Relaxed point defects in Ge3Te2Li2O13 (P-3)

Each is one defect in a periodic cell, named by the atoms that it adds and removes. Nearby atoms may have rearranged, and its site needn't be the most stable one. Unless it was free, the lattice is the bulk crystal's, which may come from another functional.

Ge in place of one O atom (Ge13Li8O51Te8, charge -4), loosely relaxed in r2SCAN:
80
Lattice="9.8531 0 0 4.9266 8.5331 0 0 0 10.9175" pbc="T T T"
Ge 4.822 0.031 0.033
Ge 7.437 4.342 0.035
Ge 4.997 8.46 0.034
Ge 2.471 4.258 0.15
Li 7.41 1.42 0.43
O 4.058 1.438 0.87
O 9.036 4.291 0.944
O 4.15 7.088 0.879
O 6.331 0.027 1.02
O 9.166 1.225 1.027
O 6.689 3.034 1.017
O 6.612 5.735 0.983
O 8.998 7.139 0.992
O 6.596 8.494 1.005
O 11.404 2.943 1.11
O 4.073 4.138 1.105
O 11.627 5.722 1.093
Te 7.406 7.11 2.003
Li 2.481 1.497 2.06
Te 5.009 2.768 2.131
Te 9.74 2.853 2.11
Li 4.907 5.653 2.073
Li 9.901 5.701 2.094
Te 12.386 7.225 2.063
O 5.812 7.154 3.121
O 8.199 8.514 3.122
O 8.16 5.818 3.163
O 3.343 2.832 3.328
O 10.611 4.279 3.284
O 5.671 4.356 3.286
O 13.169 5.758 3.299
O 1.059 1.545 3.448
O 10.674 6.97 3.398
Ge 7.404 4.199 3.776
Ge 12.317 4.291 3.752
Ge 0.289 0.084 3.941
O 8.397 0.402 3.887
Ge 9.759 8.308 3.983
O 5.825 1.212 4.293
Ge 7.504 1.68 4.893
O 12.231 4.339 5.506
O 7.397 4.89 5.47
O 5.418 8.02 5.573
O 9.07 8.123 5.585
Ge 7.432 4.423 7.117
Ge 12.309 4.28 7.204
Ge 5.023 8.403 7.211
Ge 9.679 8.488 7.167
O 6.526 0.139 7.394
O 8.961 1.344 7.474
O 6.651 2.841 7.499
O 1.792 0.098 7.697
O 3.987 1.498 7.663
O 1.651 2.749 7.668
O 4.183 4.333 7.665
O 9.134 4.331 7.689
O 11.397 5.737 7.704
O 6.424 5.778 7.717
O 4.074 6.975 7.713
O 9.025 6.932 7.753
Te 7.374 1.434 8.668
Te 2.46 1.456 8.905
Li 9.851 2.844 8.904
Li 4.923 2.86 8.902
Te 4.909 5.663 8.917
Te 9.877 5.677 8.933
Li 7.391 7.103 8.852
Li 12.312 7.093 8.963
O 3.369 0.03 9.727
O 8.195 0.103 9.714
O 5.804 1.37 9.689
O 8.129 2.795 9.732
O 5.678 7.19 9.725
O 0.818 1.322 9.795
O 3.178 2.931 9.808
O 5.833 4.311 9.811
O 10.777 4.308 9.842
O 3.276 5.555 9.834
O 8.193 5.59 9.772
O 10.586 7.174 9.809

Ge in place of one O atom (Ge13Li8O51Te8, charge +3, atomic moments summing to 0.9 μB), loosely relaxed in r2SCAN:
80
Lattice="9.8531 0 0 4.9266 8.5331 0 0 0 10.9175" pbc="T T T"
Ge 9.773 5.471 0.627
O 9.138 1.297 1.046
O 11.615 5.64 1.035
O 6.541 8.382 1.023
O 4.205 1.395 1.081
O 1.78 2.946 1.056
O 6.566 2.924 1.069
O 4.128 4.206 1.063
O 6.706 5.562 1.088
O 13.911 7.139 1.054
O 9.043 7.191 1.07
O 11.402 8.45 1.069
Te 9.882 2.883 1.949
Li 2.454 1.387 2.001
Li 7.448 1.416 2.021
Te 4.937 2.828 2.076
Li 4.911 5.688 2.075
Te 7.363 7.073 2.078
Te 12.325 7.132 2.076
O 10.68 1.555 3.137
O 8.278 2.799 3.233
O 8.194 5.727 3.203
O 13.116 5.763 3.192
O 8.156 8.434 3.197
O 5.748 1.523 3.275
O 3.428 2.783 3.287
O 5.645 4.181 3.283
O 10.641 4.194 3.29
O 5.836 7.083 3.255
O 10.78 7.075 3.257
O 13.069 8.457 3.263
Ge 4.934 0.012 3.718
Ge 9.876 0.067 3.697
Ge 2.495 4.231 3.719
Ge 7.361 4.206 3.732
Li 9.892 5.641 4.413
O 9.958 0.199 5.411
O 7.624 4.493 5.426
O 12.081 4.46 5.421
O 9.829 8.188 5.418
Ge 4.886 0.003 7.11
Ge 9.846 0.026 7.109
Ge 2.459 4.221 7.105
Ge 7.332 4.22 7.101
O 4.177 4.362 7.53
O 3.943 1.434 7.568
O 6.585 2.686 7.59
O 4.103 7.028 7.568
O 9.002 7.007 7.648
O 1.69 0.037 7.676
O 6.573 0.021 7.693
O 8.911 1.453 7.662
O 1.63 2.757 7.688
O 9.052 4.276 7.653
O 6.488 5.678 7.696
O 11.387 5.679 7.652
Li 4.892 2.812 8.664
Te 9.815 5.658 8.701
Te 2.438 1.388 8.844
Te 7.384 1.385 8.846
Te 4.856 5.716 8.762
Li 9.825 2.807 8.913
Li 7.346 7.113 8.898
Li 12.255 7.087 8.914
O 3.249 2.844 9.732
O 5.643 4.272 9.711
O 8.249 0.016 9.798
O 3.387 0.051 9.801
O 0.844 1.317 9.845
O 5.75 1.356 9.79
O 8.052 2.902 9.834
O 3.251 5.545 9.763
O 5.622 7.076 9.819
O 10.623 4.4 9.96
O 8.297 5.527 9.968
O 10.465 6.959 9.967
Ge 7.071 4.209 10.759
Ge 4.937 0.096 10.876
Ge 2.632 4.153 10.877
Ge 4.907 8.49 10.901

Ge in place of one O atom (Ge13Li8O51Te8, charge +5, atomic moments summing to 0.7 μB), loosely relaxed in r2SCAN:
80
Lattice="9.8531 0 0 4.9266 8.5331 0 0 0 10.9175" pbc="T T T"
Ge 9.93 5.755 0.324
O 9.136 1.372 1.043
O 1.739 2.942 1.049
O 6.532 8.367 1.029
O 4.169 1.421 1.103
O 6.524 2.899 1.069
O 4.099 4.211 1.09
O 6.729 5.527 1.095
O 11.564 5.619 1.098
O 9.074 7.173 1.092
O 13.879 7.174 1.068
O 11.386 8.454 1.059
Li 2.465 1.351 2.032
Li 7.426 1.432 2.012
Te 9.928 2.828 2.013
Te 4.924 2.838 2.106
Li 4.894 5.699 2.066
Te 7.359 7.05 2.078
Te 12.311 7.164 2.117
O 8.292 2.856 3.106
O 10.687 1.515 3.17
O 8.229 5.723 3.18
O 13.101 5.774 3.198
O 8.154 8.423 3.167
O 5.742 1.526 3.281
O 3.404 2.785 3.295
O 5.646 4.185 3.299
O 10.617 4.177 3.265
O 5.836 7.041 3.255
O 10.785 7.096 3.288
O 13.084 8.489 3.277
Ge 0.035 0.009 3.743
Ge 4.916 0.023 3.737
Ge 2.491 4.242 3.72
Ge 7.362 4.242 3.714
Li 9.877 5.654 4.487
O 0.2 0.173 5.436
O 7.696 4.44 5.403
O 11.991 4.417 5.407
O 9.777 8.171 5.424
Ge 4.878 0.029 7.102
Ge 9.856 0.015 7.127
Ge 2.483 4.179 7.075
Ge 7.293 4.2 7.063
O 4.187 4.357 7.517
O 3.927 1.443 7.579
O 6.571 2.668 7.569
O 9.025 4.233 7.637
O 11.415 5.66 7.612
O 4.098 7.024 7.584
O 8.983 7.009 7.629
O 1.693 0.018 7.716
O 6.556 0.01 7.706
O 8.916 1.447 7.656
O 1.621 2.769 7.733
O 6.508 5.663 7.715
Li 4.889 2.814 8.644
Te 9.822 5.633 8.581
Te 7.387 1.387 8.828
Te 4.854 5.709 8.764
Te 2.434 1.376 8.857
Li 9.816 2.786 8.924
Li 7.345 7.111 8.927
Li 12.283 7.094 8.869
O 5.628 4.266 9.716
O 3.406 0.046 9.824
O 8.243 0.032 9.817
O 5.755 1.395 9.78
O 3.259 2.819 9.758
O 8.043 2.907 9.828
O 3.239 5.538 9.768
O 5.619 7.056 9.841
O 0.845 1.316 9.87
O 10.474 6.965 9.905
O 10.624 4.431 9.995
O 8.392 5.488 10.062
Ge 7.043 4.168 10.767
Ge 4.934 0.211 10.885
Ge 2.66 4.138 10.861
Ge 4.904 8.49 10.888

Ge in place of one O atom (Ge13Li8O51Te8, charge -1, atomic moments summing to 0.9 μB), loosely relaxed in r2SCAN:
80
Lattice="9.8531 0 0 4.9266 8.5331 0 0 0 10.9175" pbc="T T T"
Ge 12.267 4.228 0.017
Ge 7.433 4.317 0.002
Ge 4.963 8.511 0.002
O 9.214 1.325 0.99
O 4.025 4.216 1.047
O 8.975 4.287 0.97
O 6.602 5.679 1.027
O 13.979 7.168 1.038
O 11.361 8.423 0.978
O 4.234 1.39 1.127
O 6.609 2.945 1.116
O 11.437 2.945 1.1
O 11.537 5.624 1.054
O 9.008 7.207 1.09
O 6.549 8.471 1.077
Li 7.444 1.328 1.459
Te 4.942 2.898 2.023
Te 7.368 7.073 2.039
Te 12.303 7.052 1.993
Li 2.457 1.445 2.056
Te 9.798 2.86 2.093
Li 4.915 5.703 2.096
Li 9.829 5.658 2.111
O 3.439 2.77 3.223
O 5.622 4.215 3.235
O 8.127 5.758 3.218
O 5.807 7.099 3.237
O 5.806 1.444 3.28
O 3.324 5.756 3.282
O 10.715 7.041 3.324
O 8.096 8.434 3.283
O 8.284 0.482 3.421
O 1.043 1.53 3.413
O 10.698 4.276 3.359
Ge 9.786 8.459 3.741
Ge 0.176 0.095 3.833
Ge 2.535 4.241 3.785
Ge 7.401 4.153 3.832
Ge 7.338 1.581 4.625
O 5.031 0.208 5.455
O 2.781 4.096 5.497
O 7.109 4.752 5.498
O 4.833 8.339 5.526
Ge 4.918 0.012 7.177
Ge 2.509 4.254 7.182
Ge 7.329 4.347 7.16
Ge 4.933 8.48 7.24
O 1.741 0.074 7.643
O 6.638 0.089 7.647
O 8.938 1.432 7.643
O 6.615 2.764 7.622
O 9.071 4.345 7.611
O 11.388 5.694 7.596
O 9.066 7.001 7.586
O 3.998 1.463 7.664
O 1.675 2.746 7.665
O 4.105 6.98 7.742
O 4.201 4.325 7.756
O 6.433 5.762 7.781
Te 9.848 5.674 8.825
Li 7.382 7.116 8.85
Te 2.462 1.427 8.865
Te 7.391 1.431 8.861
Li 9.846 2.834 8.85
Li 4.932 2.85 8.89
Li 12.306 7.116 8.875
Te 4.91 5.677 8.958
O 3.357 0.052 9.811
O 8.266 0.057 9.8
O 0.845 1.317 9.793
O 5.754 1.348 9.809
O 8.122 2.881 9.815
O 10.743 4.308 9.77
O 8.221 5.632 9.766
O 10.568 7.134 9.77
O 5.677 7.162 9.833
O 3.196 2.854 9.859
O 5.828 4.302 9.876
O 3.257 5.59 9.862
Ge 9.819 8.515 10.896

Ge in place of one O atom (Ge13Li8O51Te8, charge -3, atomic moments summing to 0.9 μB), loosely relaxed in r2SCAN:
80
Lattice="9.8531 0 0 4.9266 8.5331 0 0 0 10.9175" pbc="T T T"
Ge 4.843 0.014 0.025
Ge 7.428 4.332 0.015
Ge 4.98 8.475 0.025
Ge 12.306 4.272 0.138
Li 7.399 1.42 0.425
O 4.073 1.417 0.905
O 9.025 4.281 0.936
O 4.134 7.114 0.892
O 6.342 0.012 1.032
O 6.682 3.032 1.028
O 6.6 5.717 0.987
O 8.998 7.139 1.002
O 6.581 8.495 1.002
O 9.153 1.242 1.061
O 11.389 2.944 1.113
O 4.059 4.157 1.099
O 11.621 5.728 1.099
Te 7.391 7.104 1.984
Li 2.454 1.485 2.059
Te 4.973 2.776 2.093
Te 9.725 2.862 2.103
Li 4.897 5.661 2.066
Li 9.898 5.699 2.076
Te 12.38 7.218 2.075
O 8.161 5.8 3.149
O 5.805 7.137 3.12
O 8.158 8.486 3.136
O 3.331 2.808 3.319
O 5.676 4.336 3.341
O 10.602 4.262 3.278
O 3.325 5.732 3.308
O 0.993 1.553 3.397
O 10.662 6.951 3.404
Ge 7.402 4.241 3.798
Ge 12.309 4.274 3.758
Ge 0.293 0.067 3.949
O 8.391 0.341 4.004
Ge 9.742 8.3 3.95
O 5.833 1.234 4.051
Ge 7.44 1.686 4.811
O 12.194 4.274 5.508
O 7.504 4.874 5.479
O 5.541 8.075 5.579
O 9.128 8.236 5.582
Ge 7.446 4.419 7.135
Ge 12.305 4.275 7.206
Ge 5.044 8.415 7.2
Ge 9.686 8.504 7.195
O 6.537 0.142 7.405
O 8.951 1.343 7.439
O 6.665 2.832 7.481
O 1.8 0.095 7.738
O 3.993 1.506 7.699
O 1.652 2.749 7.696
O 4.181 4.334 7.663
O 9.146 4.328 7.704
O 11.402 5.74 7.701
O 6.427 5.772 7.7
O 9.026 6.941 7.742
O 4.093 6.985 7.693
Te 7.387 1.433 8.663
Te 2.457 1.463 8.929
Li 4.921 2.858 8.903
Li 9.859 2.857 8.922
Te 4.909 5.668 8.908
Te 9.882 5.683 8.927
Li 7.392 7.108 8.864
Li 12.322 7.097 8.948
O 8.216 0.112 9.724
O 5.823 1.365 9.709
O 8.125 2.798 9.737
O 5.677 7.179 9.74
O 3.373 0.039 9.757
O 0.806 1.329 9.81
O 3.184 2.926 9.843
O 5.839 4.309 9.798
O 10.778 4.32 9.849
O 3.279 5.564 9.832
O 8.2 5.598 9.774
O 10.592 7.18 9.804

Ge in place of one Li atom (Ge13Li7O52Te8, charge +3), loosely relaxed in r2SCAN:
80
Lattice="9.8531 0 0 4.9266 8.5331 0 0 0 10.9175" pbc="T T T"
Ge 2.556 4.25 0.086
Ge 7.358 4.351 0.086
Ge 9.853 8.532 0.084
Ge 14.721 8.458 0.087
O 9.109 1.398 1.02
O 6.574 2.943 1.049
O 11.477 2.921 1.022
O 8.974 4.209 1.023
O 11.58 5.634 1.047
O 6.48 8.485 1.05
O 4.194 1.411 1.076
O 4.102 4.221 1.094
O 6.608 5.705 1.092
O 13.924 7.133 1.093
O 8.996 7.191 1.076
O 11.443 8.46 1.076
Te 9.855 2.842 2.027
Li 2.47 1.44 2.055
Li 7.404 1.405 2.055
Te 4.959 2.839 2.067
Li 9.834 5.682 2.054
Te 7.376 7.138 2.067
Te 12.298 7.082 2.066
Li 4.927 5.686 2.166
O 5.747 1.513 3.23
O 10.65 1.524 3.195
O 3.403 2.817 3.233
O 8.317 2.809 3.199
O 10.595 4.191 3.196
O 8.175 5.799 3.228
O 10.757 7.063 3.231
O 13.059 8.442 3.23
O 8.131 8.483 3.231
O 5.708 4.173 3.281
O 13.08 5.767 3.279
O 5.848 7.119 3.283
Ge 9.836 0.034 3.747
Ge 12.294 4.231 3.745
Ge 7.431 4.261 3.744
Ge 9.854 8.531 3.702
O 9.86 8.526 5.422
O 9.758 0.242 5.469
O 12.15 4.07 5.468
O 7.644 4.229 5.466
Ge 4.927 0 7.114
Ge 7.346 4.231 7.146
Ge 12.307 4.321 7.148
Ge 4.979 8.513 7.148
O 4.02 1.464 7.648
O 4.165 4.354 7.641
O 6.462 5.696 7.641
O 4.153 7.015 7.643
O 6.648 0.05 7.65
O 1.749 0.1 7.689
O 6.606 2.701 7.691
O 11.353 5.73 7.69
O 9.038 7.016 7.653
O 9.015 1.503 7.761
O 11.435 2.788 7.756
O 9.109 4.24 7.758
Te 7.313 1.343 8.894
Te 2.566 1.396 8.891
Ge 9.856 2.845 8.867
Li 4.946 2.879 8.86
Te 4.927 5.687 8.881
Te 9.826 5.788 8.894
Li 7.351 7.107 8.858
Li 12.338 7.077 8.858
O 8.282 0.028 9.814
O 0.837 1.449 9.795
O 8.229 2.815 9.794
O 3.225 2.889 9.815
O 5.862 4.327 9.82
O 10.643 4.265 9.796
O 3.284 5.56 9.821
O 8.202 5.612 9.816
O 5.638 7.176 9.821
O 3.362 0.025 9.856
O 5.731 1.342 9.858
O 10.613 7.163 9.858

Ge in place of one Li atom (Ge13Li7O52Te8, charge +1), loosely relaxed in r2SCAN:
80
Lattice="9.8531 0 0 4.9266 8.5331 0 0 0 10.9175" pbc="T T T"
Ge 2.537 4.251 0.063
Ge 7.365 4.336 0.064
Ge 9.855 8.53 0.075
Ge 14.729 8.472 0.062
O 9.103 1.394 1.05
O 11.48 2.92 1.048
O 8.972 4.213 1.049
O 4.187 1.399 1.098
O 6.572 2.941 1.066
O 4.086 4.227 1.105
O 11.578 5.636 1.071
O 6.606 5.689 1.102
O 13.935 7.143 1.104
O 9.01 7.189 1.094
O 6.481 8.485 1.065
O 11.437 8.469 1.1
Te 9.852 2.842 2.031
Li 2.467 1.437 2.064
Li 7.402 1.41 2.067
Te 4.953 2.843 2.059
Li 9.838 5.683 2.065
Te 7.376 7.131 2.056
Te 12.304 7.085 2.062
Li 4.926 5.687 2.162
O 5.746 1.521 3.238
O 10.655 1.527 3.211
O 3.4 2.813 3.237
O 8.312 2.805 3.219
O 10.59 4.194 3.213
O 8.179 5.802 3.227
O 10.762 7.061 3.245
O 13.055 8.445 3.237
O 8.123 8.479 3.233
O 5.699 4.178 3.293
O 13.087 5.772 3.292
O 5.846 7.108 3.291
Ge 4.923 -0.001 3.681
Ge 9.838 0.029 3.737
Ge 12.295 4.234 3.738
Ge 7.426 4.265 3.738
O 4.886 0.023 5.396
O 9.729 0.238 5.451
O 12.164 4.052 5.453
O 7.652 4.299 5.452
Ge 7.351 4.239 7.142
Ge 12.313 4.314 7.142
Ge 4.978 8.513 7.14
Ge 9.852 8.532 7.093
O 6.639 0.027 7.624
O 4.049 1.469 7.641
O 6.59 2.711 7.649
O 4.17 4.334 7.629
O 6.478 5.71 7.634
O 4.142 7.017 7.626
O 9.027 7.029 7.63
O 1.751 0.08 7.659
O 11.377 5.74 7.66
O 9.029 1.496 7.752
O 11.439 2.796 7.754
O 9.104 4.234 7.751
Li 4.944 2.882 8.839
Li 7.35 7.096 8.84
Li 12.349 7.075 8.837
Te 7.297 1.338 8.891
Te 2.579 1.379 8.895
Ge 9.855 2.84 8.87
Te 4.929 5.685 8.878
Te 9.835 5.804 8.892
O 8.279 0.02 9.833
O 0.825 1.421 9.815
O 8.219 2.835 9.809
O 3.233 2.882 9.836
O 5.864 4.314 9.82
O 10.676 4.264 9.812
O 3.272 5.559 9.82
O 8.205 5.612 9.833
O 5.651 7.178 9.822
O 5.703 1.342 9.87
O 10.637 7.185 9.865
O 8.299 8.528 9.87

Ge in place of one Li atom (Ge13Li7O52Te8, charge +2, atomic moments summing to 0.9 μB), loosely relaxed in r2SCAN:
80
Lattice="9.8531 0 0 4.9266 8.5331 0 0 0 10.9175" pbc="T T T"
Ge 2.545 4.251 0.072
Ge 7.361 4.344 0.073
Ge 9.853 8.531 0.078
Ge 14.727 8.467 0.071
O 9.106 1.395 1.034
O 11.48 2.921 1.034
O 8.972 4.212 1.035
O 4.191 1.405 1.088
O 6.571 2.943 1.058
O 4.092 4.224 1.1
O 11.58 5.636 1.059
O 6.609 5.696 1.099
O 13.93 7.141 1.098
O 9.002 7.192 1.086
O 6.481 8.484 1.059
O 11.439 8.465 1.087
Te 9.853 2.842 2.025
Li 2.468 1.438 2.06
Li 7.402 1.408 2.059
Te 4.956 2.843 2.063
Li 9.836 5.683 2.058
Te 7.374 7.134 2.062
Te 12.302 7.083 2.062
Li 4.926 5.687 2.166
O 5.745 1.517 3.234
O 10.653 1.526 3.199
O 3.402 2.817 3.236
O 8.314 2.807 3.202
O 10.593 4.193 3.199
O 8.175 5.8 3.232
O 10.759 7.062 3.234
O 13.057 8.443 3.233
O 8.129 8.48 3.235
O 5.704 4.177 3.288
O 13.083 5.769 3.285
O 5.846 7.115 3.287
Ge 9.837 0.034 3.743
Ge 12.293 4.234 3.743
Ge 7.429 4.261 3.744
Ge 9.853 8.531 3.696
O 9.855 8.529 5.413
O 9.752 0.252 5.459
O 12.141 4.062 5.459
O 7.656 4.234 5.46
Ge 7.35 4.233 7.145
Ge 12.308 4.318 7.144
Ge 4.977 8.515 7.143
Ge 9.854 8.531 7.108
O 6.644 0.039 7.644
O 4.034 1.466 7.643
O 4.166 4.344 7.631
O 6.472 5.701 7.631
O 4.146 7.018 7.629
O 9.031 7.023 7.644
O 1.75 0.089 7.674
O 6.595 2.705 7.674
O 11.364 5.735 7.676
O 9.019 1.5 7.756
O 11.437 2.791 7.758
O 9.108 4.239 7.756
Te 7.31 1.345 8.891
Te 2.571 1.386 8.889
Ge 9.853 2.841 8.868
Li 4.945 2.879 8.856
Te 4.928 5.687 8.874
Te 9.829 5.796 8.89
Li 7.351 7.104 8.854
Li 12.341 7.077 8.853
O 8.279 0.025 9.824
O 0.833 1.434 9.805
O 8.222 2.826 9.805
O 3.229 2.884 9.824
O 5.863 4.323 9.82
O 10.659 4.265 9.804
O 3.278 5.558 9.819
O 8.204 5.614 9.825
O 5.644 7.178 9.821
O 3.367 0.012 9.863
O 5.72 1.342 9.864
O 10.624 7.173 9.863

Ge in place of one Te atom (Ge13Li8O52Te7, charge -2), loosely relaxed in r2SCAN:
80
Lattice="9.8531 0 0 4.9266 8.5331 0 0 0 10.9175" pbc="T T T"
Ge 4.926 0 0.018
Ge 9.836 0.063 0.062
Ge 7.452 4.25 0.062
Ge 12.269 4.22 0.062
O 4.182 1.386 1.079
O 9.156 1.381 1.1
O 6.532 2.899 1.051
O 11.466 2.973 1.1
O 4.051 4.207 1.065
O 8.933 4.177 1.101
O 6.645 5.672 1.064
O 11.56 5.692 1.052
O 9.024 7.195 1.08
O 13.933 7.186 1.064
O 6.538 8.475 1.053
O 11.423 8.483 1.082
Li 2.374 1.48 2.049
Li 7.485 1.469 2.042
Te 4.928 2.846 2.039
Ge 9.852 2.844 2.034
Li 9.846 5.584 2.042
Te 7.386 7.111 2.039
Te 12.316 7.107 2.04
Li 4.926 5.688 2.072
O 5.715 1.524 3.249
O 5.706 4.183 3.219
O 13.087 5.764 3.218
O 5.84 7.115 3.22
O 8.137 8.454 3.25
O 10.664 1.558 3.259
O 3.408 2.823 3.253
O 8.334 2.783 3.259
O 10.561 4.19 3.259
O 8.166 5.805 3.251
O 10.78 7.086 3.253
O 13.058 8.435 3.252
Ge 9.868 0.076 3.702
Ge 7.449 4.214 3.701
Ge 12.242 4.24 3.702
Ge 9.853 8.532 3.719
O 2.583 4.287 5.442
O 7.312 4.357 5.441
O 4.885 8.417 5.443
O 4.921 0.001 5.452
Ge 4.925 0.001 7.176
Ge 2.487 4.277 7.161
Ge 7.368 4.284 7.161
Ge 4.921 8.508 7.161
O 1.717 0.083 7.648
O 8.925 1.434 7.646
O 1.684 2.749 7.648
O 6.6 2.739 7.65
O 9.093 4.353 7.646
O 11.384 5.715 7.648
O 6.645 0.08 7.653
O 3.997 1.451 7.654
O 4.193 4.348 7.694
O 6.452 5.726 7.692
O 4.13 6.995 7.696
O 9.061 7.005 7.655
Te 2.461 1.426 8.877
Te 7.392 1.423 8.877
Li 9.852 2.846 8.854
Li 4.931 2.855 8.879
Te 4.926 5.689 8.935
Te 9.85 5.687 8.877
Li 7.378 7.112 8.878
Li 12.321 7.102 8.879
O 3.365 0.054 9.814
O 8.275 0.059 9.822
O 0.835 1.341 9.807
O 5.753 1.324 9.815
O 3.2 2.872 9.823
O 8.133 2.873 9.808
O 5.849 4.322 9.848
O 10.738 4.32 9.807
O 3.281 5.573 9.85
O 8.229 5.604 9.823
O 5.648 7.172 9.849
O 10.586 7.155 9.815

Ge in place of one Te atom (Ge13Li8O52Te7, charge -1, atomic moments summing to 0.8 μB), loosely relaxed in r2SCAN:
80
Lattice="9.8531 0 0 4.9266 8.5331 0 0 0 10.9175" pbc="T T T"
Ge 4.925 0 0.01
Ge 9.851 0.029 0.03
Ge 12.286 4.239 0.04
Ge 7.405 4.255 0.022
O 4.182 1.388 1.074
O 9.178 1.393 1.092
O 6.538 2.91 1.053
O 11.462 2.966 1.081
O 4.044 4.209 1.068
O 8.941 4.169 1.093
O 6.653 5.66 1.072
O 11.564 5.683 1.06
O 9.025 7.193 1.078
O 13.939 7.198 1.071
O 6.528 8.471 1.053
O 11.427 8.485 1.076
Li 2.389 1.466 2.04
Li 7.47 1.465 2.041
Te 4.922 2.843 2.037
Te 7.393 7.113 2.038
Te 12.314 7.111 2.039
Ge 9.889 2.847 2.064
Li 9.861 5.609 2.069
Li 4.925 5.689 2.071
O 5.721 1.526 3.24
O 10.634 1.521 3.224
O 3.395 2.817 3.24
O 8.332 2.841 3.196
O 5.689 4.186 3.222
O 10.595 4.178 3.247
O 8.179 5.804 3.241
O 13.098 5.782 3.224
O 5.848 7.097 3.224
O 8.137 8.458 3.243
O 13.058 8.454 3.237
O 10.781 7.091 3.251
Ge 4.925 0.005 3.725
Ge 9.859 0.034 3.716
Ge 7.419 4.247 3.714
Ge 12.275 4.254 3.715
O 2.584 4.285 5.448
O 7.322 4.331 5.447
O 4.893 8.435 5.449
O 4.919 0.005 5.453
Ge 4.923 0 7.175
Ge 2.482 4.271 7.164
Ge 7.371 4.281 7.166
Ge 4.92 8.514 7.167
O 1.712 0.083 7.66
O 6.643 0.079 7.658
O 3.994 1.449 7.659
O 8.925 1.437 7.656
O 1.675 2.75 7.659
O 6.604 2.743 7.667
O 4.189 4.344 7.692
O 9.091 4.347 7.66
O 6.453 5.724 7.69
O 11.385 5.707 7.66
O 4.125 7.001 7.693
O 9.059 7.004 7.66
Te 2.461 1.428 8.877
Te 7.39 1.418 8.875
Li 4.926 2.848 8.875
Li 9.85 2.844 8.859
Te 4.918 5.689 8.912
Te 9.849 5.687 8.875
Li 7.379 7.112 8.875
Li 12.316 7.104 8.877
O 3.36 0.055 9.819
O 8.278 0.059 9.833
O 0.835 1.342 9.823
O 5.756 1.327 9.82
O 3.197 2.877 9.826
O 8.136 2.859 9.839
O 5.829 4.32 9.841
O 10.715 4.323 9.839
O 3.282 5.583 9.849
O 8.225 5.598 9.833
O 5.655 7.156 9.846
O 10.584 7.15 9.821
